Relaxed surfaces of NaGaMg2Te4 (I-42m)

Miller indices refer to the conventional cell with roughly a = 6.6 Å, c = 12.5 Å. A slab's termination, or an adsorbate's site, needn't be the most stable one. Unless it was free, the lattice is the bulk crystal's, which may come from another functional.

A (103) slab (8 Ga, 16 Mg, 8 Na and 32 Te atoms), relaxed in r2SCAN+rVV10 with the first 22 atoms held:
64
Lattice="12.1845 0 0 3.7459 12.9821 0 0 0 28.3502" pbc="T T F"
Te 1.261 1.217 11.955
Te 3.134 7.708 11.955
Ga 4.693 5.677 12.484
Ga 6.566 12.169 12.484
Te 5.221 0.075 13.013
Te 7.094 6.566 13.013
Mg 8.912 4.46 13.329
Mg 10.785 10.951 13.329
Te 11.384 5.681 13.816
Te 13.257 12.173 13.816
Na 0.947 3.243 14.175
Na 2.82 9.734 14.175
Te 3.725 4.376 14.534
Te 5.598 10.867 14.534
Mg 5.166 2.025 15.021
Mg 7.039 8.516 15.021
Te 7.826 2.839 15.337
Te 9.699 9.33 15.337
Ga 9.385 0.808 15.866
Ga 11.258 7.299 15.866
Te 11.787 1.696 16.395
Te 13.659 8.187 16.395
Na 4.849 11.454 7.326
Te 4.898 8.187 7.519
Te 2.739 1.11 7.576
Te 8.629 5.985 8.253
Te 10.618 12.532 8.338
Mg 5.871 5.976 8.692
Mg 7.936 12.306 8.916
Te 12.66 5.002 9.394
Te 14.592 11.5 9.517
Ga 10.161 4.498 9.563
Ga 12.085 10.975 9.623
Mg 2.171 2.7 9.715
Mg 4.103 9.216 9.861
Te 4.67 4.1 10.372
Na 8.425 8.025 10.542
Te 6.617 10.474 10.511
Na 6.508 1.671 10.599
Te 9.312 2.694 11.191
Te 11.215 9.156 11.2
Mg 10.851 0.357 11.647
Mg 12.737 6.76 11.577
Mg 5.079 12.556 16.716
Mg 3.159 6.019 16.762
Te 5.719 7.238 17.148
Te 3.885 0.733 17.162
Na 7.56 4.88 17.738
Na 9.382 11.27 17.822
Te 12.219 12.374 17.849
Te 10.407 5.96 17.971
Mg 13.686 9.97 18.499
Mg 11.763 3.44 18.625
Ga 4.067 2.771 18.716
Ga 6.013 9.178 18.799
Te 2.22 4.507 18.926
Te 4.17 10.978 18.867
Mg 8.3 1.657 19.432
Mg 10.419 8.174 19.661
Te 6.158 3.278 19.992
Te 8.082 9.656 20.115
Te 10.476 2.398 20.781
Te 12.409 9.548 20.821
Na 14.233 12.286 21
